Relaxed structures: TaWS3Se

Sheets with different numbers of (001) layers were taken from layered TaWS3Se, stacked as in the bulk. Indices refer to the conventional cell of the ordered crystal (Pm). Each sheet stands free in vacuum, and its atoms and in-plane lattice relaxed.

TaWS3Se (Pm), relaxed in r2SCAN+D3(BJ) (our DFT code):
{"group": "Pm", "cell": {"a": 5.695, "b": 3.284, "c": 6.47, "beta": 107.17}, "sites": [["S", "1a", 0.4225, 0, 0.24], ["S", "1b", 0.751, 0.5, 0.7478], ["S", "1b", 0.9196, 0.5, 0.2522], ["Se", "1a", 0.2508, 0, 0.7278], ["Ta", "1a", 0.9961, 0, 0.9998], ["W", "1b", 0.5122, 0.5, 0.9988]]}

TaWS3Se (Pm), relaxed in rVV10 (our DFT code):
{"group": "Pm", "cell": {"a": 5.773, "b": 3.329, "c": 6.518, "beta": 107.26}, "sites": [["S", "1a", 0.4231, 0, 0.2426], ["S", "1b", 0.7506, 0.5, 0.7462], ["S", "1b", 0.9204, 0.5, 0.2544], ["Se", "1a", 0.2495, 0, 0.724], ["Ta", "1a", 0.9969, 0, 0.0001], ["W", "1b", 0.5118, 0.5, 0.9992]]}

TaWS3Se (Pm), relaxed in vdW-DF2 (VASP):
{"group": "Pm", "cell": {"a": 5.9, "b": 3.404, "c": 6.767, "beta": 106.88}, "sites": [["S", "1a", 0.419, 0, 0.233], ["S", "1b", 0.7549, 0.5, 0.7558], ["S", "1b", 0.9173, 0.5, 0.2457], ["Se", "1a", 0.2527, 0, 0.7325], ["Ta", "1a", 0.9959, 0, 0.0006], ["W", "1b", 0.5124, 0.5, 0.9989]]}

A sheet of TaWS3Se (Pm), 1 layer, relaxed in r2SCAN+D3(BJ) (our DFT code):
6
Lattice="3.2911 0 0 0 5.7076 0 0 0 16.302" pbc="T T F"
S 1.646 4.763 6.524
S 0 1.955 6.605
W 1.646 2.923 8.095
Ta 0 5.687 8.078
S 1.646 4.772 9.634
Se 0 1.951 9.775

A sheet of TaWS3Se (Pm), 1 layer, relaxed in rVV10 (our DFT code):
6
Lattice="3.3316 0 0 0 5.7772 0 0 0 16.302" pbc="T T F"
S 1.666 4.822 6.5
S 0 1.978 6.579
W 1.666 2.956 8.093
Ta 0 5.76 8.075
S 1.666 4.831 9.653
Se 0 1.974 9.81

A sheet of TaWS3Se (Pm), 1 layer, relaxed in vdW-DF2 (VASP):
6
Lattice="3.4028 0 0 0 5.8979 0 0 0 16.302" pbc="T T F"
S 1.701 4.926 6.49
S 0 2.015 6.579
W 1.701 3.022 8.093
Ta 0 5.874 8.072
S 1.701 4.935 9.656
Se 0 2.014 9.822

A sheet of TaWS3Se (Pm), 2 layers, relaxed in r2SCAN+D3(BJ) (our DFT code):
12
Lattice="3.2876 0 0 0 5.7011 0 0 0 22.5266" pbc="T T F"
S 1.644 4.762 6.535
S 0 1.952 6.616
W 1.644 2.925 8.11
Ta 0 5.679 8.097
S 1.644 4.766 9.654
Se 0 1.95 9.782
S 1.644 0.966 12.739
S 0 3.86 12.813
Ta 0 1.891 14.291
W 1.644 4.827 14.301
S 1.644 0.972 15.847
Se 0 3.86 15.985

A sheet of TaWS3Se (Pm), 2 layers, relaxed in rVV10 (our DFT code):
12
Lattice="3.3304 0 0 0 5.775 0 0 0 22.5266" pbc="T T F"
S 1.665 4.825 6.491
S 0 1.977 6.57
W 1.665 2.96 8.087
Ta 0 5.756 8.074
S 1.665 4.829 9.654
Se 0 1.975 9.797
S 1.665 0.979 12.735
S 0 3.909 12.806
Ta 0 1.919 14.309
W 1.665 4.886 14.319
S 1.665 0.985 15.887
Se 0 3.909 16.041

A sheet of TaWS3Se (Pm), 2 layers, relaxed in vdW-DF2 (VASP):
12
Lattice="3.4029 0 0 0 5.8986 0 0 0 22.5266" pbc="T T F"
S 0 2.017 6.44
S 1.701 4.931 6.353
Ta 0 5.875 7.94
W 1.701 3.029 7.956
S 1.701 4.937 9.526
Se 0 2.018 9.679
S 1.701 1.001 12.854
S 0 3.988 12.935
Ta 0 1.953 14.435
W 1.701 4.994 14.45
S 1.701 1.008 16.017
Se 0 3.989 16.182

A sheet of TaWS3Se (Pm), 3 layers, relaxed in r2SCAN+D3(BJ) (our DFT code):
18
Lattice="3.2862 0 0 0 5.6995 0 0 0 28.7512" pbc="T T F"
S 0 1.954 6.636
S 1.643 4.763 6.555
W 1.643 2.927 8.13
Ta 0 5.679 8.117
S 1.643 4.767 9.674
Se 0 1.952 9.802
S 1.643 0.968 12.752
S 0 3.859 12.825
Ta 0 1.889 14.309
W 1.643 4.828 14.315
S 1.643 0.971 15.865
Se 0 3.858 15.991
S 1.643 2.874 18.943
S 0 0.068 19.017
W 1.643 1.034 20.505
Ta 0 3.799 20.495
S 1.643 2.88 22.052
Se 0 0.068 22.191

A sheet of TaWS3Se (Pm), 3 layers, relaxed in rVV10 (our DFT code):
18
Lattice="3.3301 0 0 0 5.7745 0 0 0 28.7512" pbc="T T F"
S 1.665 4.827 6.49
S 0 1.98 6.57
W 1.665 2.963 8.088
Ta 0 5.758 8.074
S 1.665 4.832 9.654
Se 0 1.977 9.797
S 1.665 0.981 12.727
S 0 3.908 12.798
Ta 0 1.916 14.307
W 1.665 4.888 14.313
S 1.665 0.984 15.886
Se 0 3.908 16.027
S 0 0.067 19.031
S 1.665 2.913 18.959
W 1.665 1.045 20.543
Ta 0 3.853 20.534
S 1.665 2.918 22.112
Se 0 0.067 22.266

A sheet of TaWS3Se (Pm), 3 layers, relaxed in vdW-DF2 (VASP):
18
Lattice="3.4034 0 0 0 5.8996 0 0 0 28.7512" pbc="T T F"
S 1.702 4.938 6.224
S 0 2.023 6.312
W 1.702 3.035 7.828
Ta 0 5.881 7.811
S 1.702 4.944 9.397
Se 0 2.023 9.551
S 1.702 1.005 12.716
S 0 3.991 12.797
Ta 0 1.953 14.302
W 1.702 5 14.313
S 1.702 1.01 15.886
Se 0 3.993 16.04
S 1.702 2.973 19.207
S 0 0.061 19.289
W 1.702 1.067 20.804
Ta 0 3.924 20.789
S 1.702 2.98 22.372
Se 0 0.062 22.536
